Relaxed structures: Fm-3m Na2O(110) on Cmce BaSiN2(010)

2 cells of Na2O(110) on 1 of BaSiN2(010), with [001] along [100]; the film is strained by +2.5% and −1.9% in the plane and +0.4% along its normal. The learned potential PET-MAD placed the film on the substrate, for up to three pairs of terminations. DFT then relaxed up to 6 Å on each side of the interface, with the rest of the substrate held and the rest of the film rigid, and the same atoms of each slab alone.

The interface (16 Ba, 32 N, 40 Na, 20 O and 16 Si atoms), relaxed in r2SCAN+rVV10:
124
Lattice="5.5994 0 0 0 7.5741 0 0 0 53.76" pbc="T T F"
Ba 0.004 3.434 6.648
Ba 2.805 0.371 6.655
N 0 0.67 7.363
N 2.801 3.132 7.364
N 4.201 5.688 7.447
N 1.401 5.685 7.45
Si 2.802 4.818 7.929
Si 0.002 6.558 7.929
Si 0.003 1.087 9.089
Si 2.803 2.716 9.091
N 1.403 1.901 9.653
N 4.201 1.9 9.654
N 2.803 4.391 9.662
N 0.002 6.987 9.659
Ba 0.001 4.317 10.385
Ba 2.803 7.06 10.382
Ba 0 0.492 12.331
Ba 2.8 3.295 12.331
N 2.8 0.611 13.047
N 0 3.176 13.047
N 1.4 5.681 13.096
N 4.2 5.681 13.096
Si 0 4.85 13.641
Si 2.8 6.511 13.641
Si 2.8 1.063 14.762
Si 0 2.724 14.762
N 1.4 1.893 15.307
N 4.2 1.893 15.307
N 0 4.398 15.357
N 2.8 6.963 15.357
Ba 2.8 4.279 16.072
Ba 0 7.082 16.072
Ba 2.8 0.492 18.017
Ba 0 3.295 18.017
N 0 0.611 18.732
N 2.8 3.176 18.732
N 1.4 5.681 18.782
N 4.2 5.681 18.782
Si 2.8 4.85 19.327
Si 0 6.511 19.327
Si 0 1.063 20.447
Si 2.8 2.724 20.447
N 1.4 1.893 20.992
N 4.2 1.893 20.992
N 2.8 4.398 21.042
N 0 6.963 21.042
Ba 0 4.279 21.758
Ba 2.8 7.082 21.758
Ba 5.586 0.489 23.695
Ba 2.814 3.275 23.694
N 2.76 0.589 24.405
N 1.398 5.657 24.393
N 0.045 3.153 24.456
N 4.204 5.656 24.487
Si 0.027 4.832 25.011
Si 2.776 6.478 24.994
Si 2.773 1.014 26.126
Si 0.031 2.731 26.191
N 4.198 1.863 26.608
N 0.045 4.412 26.744
N 2.755 6.922 26.7
N 1.415 1.873 26.765
Ba 5.484 7.133 27.311
Ba 2.934 4.172 27.375
Na 3.018 1.373 28.902
Na 5.537 1.867 29.61
Na 5.585 5.097 29.563
O 4.432 7.307 29.703
O 3.928 3.571 29.757
Na 2.986 5.64 30.089
Na 2.568 3.417 31.533
O 1.272 5.376 31.541
Na 2.885 0.14 31.577
O 1.19 1.672 31.648
Na 0.056 7.295 31.563
Na 5.361 3.536 31.716
Na 2.612 5.467 33.483
Na 5.404 1.641 33.564
Na 2.579 1.709 33.631
O 4.005 3.56 33.584
Na 5.414 5.473 33.564
O 4.024 7.363 33.556
O 1.204 1.679 35.509
Na 2.606 3.573 35.51
Na 5.399 3.573 35.51
O 1.204 5.466 35.509
Na 2.606 7.36 35.51
Na 5.399 7.36 35.51
Na 2.599 1.679 37.449
Na 5.406 1.679 37.449
O 4.003 3.572 37.448
Na 2.599 5.466 37.449
Na 5.406 5.467 37.449
O 4.003 7.36 37.448
O 1.204 1.679 39.387
Na 2.606 3.573 39.388
Na 5.399 3.573 39.388
O 1.204 5.466 39.387
Na 2.606 7.36 39.388
Na 5.399 7.36 39.388
Na 2.599 1.679 41.327
Na 5.406 1.679 41.327
O 4.003 3.572 41.326
Na 2.599 5.466 41.327
Na 5.406 5.467 41.327
O 4.003 7.36 41.326
O 1.205 1.68 43.233
O 1.205 5.467 43.233
Na 2.606 3.574 43.253
Na 5.405 3.573 43.253
Na 2.606 7.361 43.253
Na 5.405 7.361 43.253
Na 2.6 1.68 45.173
Na 5.399 1.681 45.173
Na 2.6 5.467 45.173
Na 5.399 5.468 45.173
O 4.003 3.574 45.261
O 4.003 7.361 45.261
O 1.202 1.682 46.983
O 1.202 5.47 46.983
Na 2.492 3.573 47.159
Na 5.518 3.577 47.155
Na 2.492 7.36 47.159
Na 5.518 7.364 47.155

The strained slab of Fm-3m Na2O(110) alone (40 Na and 20 O atoms), relaxed in r2SCAN+rVV10:
60
Lattice="5.5994 0 0 0 7.5741 0 0 0 30.72" pbc="T T F"
Na 2.724 1.673 6.628
Na 5.296 1.667 6.619
Na 2.724 5.458 6.63
Na 5.296 5.456 6.618
O 4.007 3.565 6.796
O 4.005 7.352 6.796
O 1.206 1.671 8.52
O 1.208 5.457 8.519
Na 2.607 3.561 8.607
Na 5.404 3.564 8.606
Na 2.603 7.351 8.606
Na 5.402 7.35 8.608
Na 2.613 1.669 10.529
Na 5.412 1.671 10.527
O 4.008 3.562 10.547
Na 2.606 5.457 10.526
Na 5.408 5.457 10.527
O 4.009 7.349 10.546
O 1.207 1.669 12.452
Na 2.61 3.563 12.453
Na 5.402 3.563 12.453
O 1.207 5.456 12.452
Na 2.61 7.35 12.453
Na 5.402 7.35 12.453
Na 2.603 1.669 14.392
Na 5.409 1.669 14.392
O 4.007 3.562 14.391
Na 2.603 5.456 14.392
Na 5.409 5.456 14.392
O 4.007 7.349 14.391
O 1.207 1.669 16.33
Na 2.61 3.563 16.331
Na 5.402 3.563 16.331
O 1.207 5.456 16.33
Na 2.61 7.35 16.331
Na 5.402 7.35 16.331
Na 2.603 1.669 18.27
Na 5.409 1.669 18.27
O 4.007 3.562 18.269
Na 2.603 5.456 18.27
Na 5.409 5.456 18.27
O 4.007 7.349 18.269
O 1.208 1.67 20.176
Na 2.61 3.564 20.196
Na 5.408 3.563 20.196
O 1.208 5.457 20.176
Na 2.61 7.351 20.196
Na 5.408 7.35 20.196
Na 2.604 1.67 22.116
Na 5.403 1.671 22.116
Na 2.604 5.457 22.116
Na 5.403 5.458 22.116
O 4.007 3.564 22.205
O 4.007 7.351 22.205
O 1.206 1.672 23.927
O 1.206 5.459 23.927
Na 2.496 3.563 24.102
Na 5.522 3.567 24.098
Na 2.496 7.35 24.102
Na 5.522 7.354 24.098
